Relaxed surfaces of LiErW2O8 (P2/c)

Miller indices refer to the conventional cell with roughly a = 5.1 Å, b = 5.9 Å, c = 11.0 Å, beta = 113.5°. A slab's termination, or an adsorbate's site, needn't be the most stable one. Unless it was free, the lattice is the bulk crystal's, which may come from another functional.

A (011) slab (6 Er, 6 Li, 48 O and 12 W atoms), relaxed in r2SCAN:
72
Lattice="4.9697 0 0 -0.5214 11.4817 0 0 0 30.5331" pbc="T T F"
O 4.534 6.088 7.577
O 0.64 9.579 7.583
Li 0.906 7.51 7.808
O 1.774 0.917 8.637
O 2.98 3.947 8.55
W 1.325 10.606 8.824
O 3.012 10.046 8.941
W 3.724 5.513 9
O 2.248 6.64 9.074
Er 1.566 2.822 9.841
O 0.292 4.675 9.95
O -0.289 7.033 10.176
O 4.706 1.584 10.383
O 0.57 10.096 10.369
Er 3.676 8.937 10.691
O 2.662 5.015 11.024
W 1.238 6.195 11.066
O 1.999 7.753 11.487
O 2.866 10.91 11.622
O 2.458 2.158 11.705
W 4.08 1.036 11.956
O 0.518 5.777 12.647
Li 1.134 10.277 12.636
O 0.038 2.893 12.678
Li 3.839 4.508 12.651
O 4.489 8.918 12.767
O 0.612 0.476 12.875
W 1.546 2.339 13.587
O 3.145 1.206 13.819
O 2.252 3.946 13.896
O 3.077 6.866 14.008
O 2.214 9.565 14.226
W 3.718 8.503 14.32
Er 1.329 5.816 14.848
O 0.884 1.869 15.174
O 0.339 7.766 15.219
O -0.339 10.089 15.314
O 4.607 4.504 15.359
Er 4.163 0.557 15.685
W 1.251 9.352 16.213
O 2.756 8.291 16.307
O 1.892 10.989 16.525
O 3.239 2.428 16.638
O 2.346 5.167 16.714
W 3.945 4.034 16.946
O -0.091 5.897 17.658
O 0.481 8.938 17.766
O 0.003 0.597 17.886
Li 1.652 1.865 17.882
O 0.483 3.48 17.856
Li 3.836 7.578 17.897
W 1.412 5.337 18.577
O 3.033 4.216 18.828
O 2.104 6.945 18.911
O 2.971 10.103 19.046
W 4.253 0.179 19.467
O 2.829 1.359 19.509
Er 1.293 8.918 19.842
O 0.785 4.789 20.15
O 4.4 7.76 20.164
O 0.289 10.823 20.357
O 0.23 1.698 20.583
Er 3.925 3.551 20.692
W 1.767 0.86 21.533
O 2.722 11.215 21.459
O 1.957 7.809 21.592
W 3.645 7.249 21.709
O 3.717 5.457 21.896
O 2.511 2.426 21.983
Li 4.064 10.345 22.725
O 0.957 0.285 22.956
O 4.33 8.276 22.95

A (010) slab (4 Er, 4 Li, 32 O and 8 W atoms), relaxed in r2SCAN with the first 24 atoms held:
48
Lattice="4.9697 0 0 -0.5214 9.8824 0 0 0 25.4965" pbc="T T F"
O 4.467 6.059 10.346
O 2.206 8.764 10.346
O 4.647 0.953 10.456
O 2.547 3.989 10.456
W 0.979 5.108 10.884
W 0.724 9.716 10.884
Li 3.336 7.412 11.38
Er 3.597 2.471 11.642
O 1.905 1.087 11.974
O 0.32 3.854 11.974
O 1.696 6.28 12.011
O 0.007 8.544 12.011
O 4.441 1.338 13.485
O 2.752 3.603 13.485
O 4.129 6.028 13.523
O 2.544 8.795 13.523
Er 0.851 7.412 13.854
Li 1.112 2.471 14.117
W 3.724 0.167 14.613
W 3.47 4.774 14.613
O 1.901 5.894 15.041
O -0.198 8.93 15.041
O 2.243 1.118 15.15
O -0.018 3.823 15.15
O 4.241 6.004 7.638
O 2.431 8.819 7.638
O 4.557 1.246 7.671
O 2.636 3.696 7.671
Li 1.112 2.471 8.315
Er 0.851 7.412 8.254
W 3.706 0.18 8.732
W 3.488 4.761 8.732
O 1.947 5.933 9.23
O -0.244 8.891 9.23
O 2.237 1.135 9.289
O -0.013 3.806 9.289
O 4.462 6.076 16.208
O 2.211 8.747 16.208
O 4.693 0.991 16.266
O 2.501 3.95 16.266
W 0.96 5.121 16.764
W 0.742 9.703 16.764
Er 3.597 2.471 17.243
Li 3.336 7.412 17.182
O 1.812 6.187 17.825
O -0.109 8.637 17.825
O 2.017 1.063 17.858
O 0.207 3.878 17.858

A (111) slab (8 Er, 8 Li, 64 O and 16 W atoms), relaxed in r2SCAN:
96
Lattice="7.6724 0 0 -1.572 12.2126 0 0 0 26.6782" pbc="T T F"
O 5.096 2.056 7.435
O 2.756 0.505 7.639
O -0.783 8.284 7.646
O 5.461 6.065 7.792
O -1.378 11.859 7.865
O 2.739 5.698 8.022
O 3.619 11.365 8.371
W 4.459 0.777 8.515
O 0.643 2.349 8.518
O 3.88 8.284 8.517
Er 5.534 9.889 8.511
O -0.014 5.164 8.636
Li 1.668 4.264 8.747
W 1.239 0.701 8.85
W 4.051 6.486 8.827
W -0.443 6.954 8.814
Er 6.254 3.408 8.904
Li 2.104 9.261 9.222
O 1.039 7.608 9.59
O -0.018 10.382 9.642
O 4.715 4.688 9.849
O 2.998 0.956 9.881
O 5.433 1.573 9.865
O 5.996 7.252 10.058
O 0.556 0.395 10.53
O 5.281 10.086 10.63
O 2.148 3.985 10.679
O 3.422 6.533 10.682
O 7.193 3.295 11.036
O 2.684 9.47 11.152
Li 6.642 1.278 11.434
W -0.498 10.489 11.405
W 4.032 4.818 11.667
O 0.276 5.844 11.738
Er 1.785 7.442 11.789
O 3.507 12.075 11.763
W 0.812 4.136 11.92
O -0.092 8.835 11.909
Er 3.241 1.231 12.02
O 4.351 3.114 12.025
Li 6.057 7.428 12.018
W 3.94 10.389 12.063
O 0.726 11.457 12.277
O 5.348 5.614 12.56
O 2.614 5.251 12.803
O 5.812 10.894 12.777
O 1.612 2.493 12.864
O 4.543 8.462 12.852
O 0.181 4.136 13.814
O 3.35 10.379 13.826
O 6.852 1.377 13.875
O 2.081 7.947 13.901
O 4.117 1.014 14.118
O -0.505 7.385 14.401
W 3.953 8.453 14.615
O 5.115 3.515 14.653
Er 6.225 5.398 14.658
Li 1.836 11.414 14.66
W 0.981 2.493 14.759
O 0.313 10.006 14.769
O 1.517 0.785 14.94
O 4.386 6.767 14.915
Er 6.108 11.399 14.889
W 5.434 1.811 15.011
Li 2.823 5.351 15.244
W 0.719 8.353 15.273
O 5.209 9.371 15.526
O 2.272 3.334 15.642
O 6.043 0.096 15.996
O 7.318 2.644 16
O 2.613 8.755 16.048
O 1.237 6.233 16.148
O 1.897 11.589 16.62
O 4.75 1.941 16.829
O 4.032 5.056 16.813
O 6.468 5.673 16.797
O 0.239 8.459 17.036
O -0.818 11.234 17.088
Li 5.789 9.58 17.456
Er 3.212 3.221 17.774
W 0.554 5.928 17.828
W 5.415 0.143 17.851
Li 0.125 2.365 17.932
W 0.664 11.887 17.864
O 1.807 1.465 18.042
O 1.15 4.28 18.16
W 5.006 5.852 18.163
Er 2.359 8.953 18.167
O 4.013 10.557 18.161
O 4.274 7.477 18.307
O 6.726 0.93 18.656
O 1.599 6.983 18.813
O 4.005 0.564 18.886
O 6.709 6.124 19.04
O 1.004 10.557 19.032
O 4.37 4.573 19.243
